Relaxed surfaces of ScZrS2 (R-3m)

Miller indices refer to the conventional cell with roughly a = 3.7 Å, c = 18.1 Å. A slab's termination, or an adsorbate's site, needn't be the most stable one. Unless it was free, the lattice is the bulk crystal's, which may come from another functional.

A (10-14) slab (12 S, 6 Sc and 6 Zr atoms), relaxed in r2SCAN+rVV10 with the first 8 atoms held:
24
Lattice="3.6616 0 0 0 7.3831 0 0 0 28.0454" pbc="T T F"
S 0 0.004 12.699
Sc 1.831 1.816 12.723
S 0 3.628 12.747
Zr 1.831 5.507 12.723
S 1.831 1.82 15.299
Sc 0 3.632 15.322
S 1.831 5.444 15.346
Zr 0 7.323 15.322
S 0 3.755 7.094
S 0 0.012 7.406
Zr 1.831 2.005 7.732
Sc 1.831 5.495 7.668
Zr 0 3.534 9.782
S 1.831 5.452 10.123
Sc 0 7.324 10.096
S 1.831 1.738 10.199
S 0 3.71 17.846
Sc 1.831 5.507 17.949
S 0 7.379 17.922
Zr 1.831 1.914 18.263
Zr 0 3.443 20.313
Sc 0 7.336 20.377
S 1.831 5.436 20.639
S 1.831 1.693 20.952
